Relaxed structures: P63/mmc Ru(0001) on Fm-3m Na2S(111)

3 cells of Ru(0001) on 1 of Na2S(111), with [01-10] along [10-1]; the film is strained by −2.1% and −2.1% in the plane and +1.1% along its normal. The learned potential PET-MAD placed the film on the substrate, for up to three pairs of terminations. DFT then relaxed up to 6 Å on each side of the interface, with the rest of the substrate held and the rest of the film rigid, and the same atoms of each slab alone.

The interface (Na10Ru18S5), relaxed in r2SCAN+rVV10:
33
Lattice="4.5791 0 0 -2.2896 3.9656 0 0 0 43.2" pbc="T T F"
Na 2.295 1.322 6.618
S 0.008 2.645 7.471
Na 0.011 0.006 8.448
Na -0.006 2.64 10.3
S 0 0 11.232
Na 2.29 1.322 12.166
Na 0 0 14.036
S 2.29 1.322 14.97
Na 0 2.644 15.905
Na 2.29 1.322 17.774
S -0.002 2.645 18.709
Na 4.576 0.003 19.63
Na -0.001 2.646 21.526
S 4.577 0.003 22.438
Na 2.291 1.328 23.236
Ru 3.26 0.079 25.952
Ru 0.964 1.41 25.977
Ru -1.317 2.729 25.958
Ru 1.733 0.081 28.04
Ru -0.565 1.406 28.043
Ru 1.73 2.722 28.041
Ru 3.258 0.085 30.192
Ru 0.969 1.408 30.191
Ru -1.321 2.729 30.193
Ru 1.732 0.085 32.37
Ru -0.557 1.407 32.37
Ru 1.732 2.729 32.37
Ru 3.258 0.086 34.536
Ru 0.968 1.408 34.536
Ru -1.321 2.73 34.536
Ru 1.733 0.086 36.614
Ru -0.556 1.408 36.614
Ru 1.733 2.73 36.614

The strained slab of P63/mmc Ru(0001) alone (Ru18), relaxed in r2SCAN+rVV10:
18
Lattice="4.5791 0 0 -2.2896 3.9656 0 0 0 24" pbc="T T F"
Ru 3.267 0.097 6.664
Ru 0.977 1.419 6.664
Ru -1.312 2.74 6.664
Ru 1.735 0.087 8.742
Ru -0.555 1.409 8.742
Ru 1.735 2.731 8.742
Ru 3.264 0.092 10.89
Ru 0.974 1.414 10.89
Ru -1.315 2.736 10.89
Ru 1.737 0.091 13.07
Ru -0.553 1.413 13.07
Ru 1.737 2.735 13.07
Ru 3.263 0.092 15.236
Ru 0.973 1.414 15.236
Ru -1.316 2.736 15.236
Ru 1.738 0.092 17.314
Ru -0.551 1.414 17.314
Ru 1.738 2.736 17.314
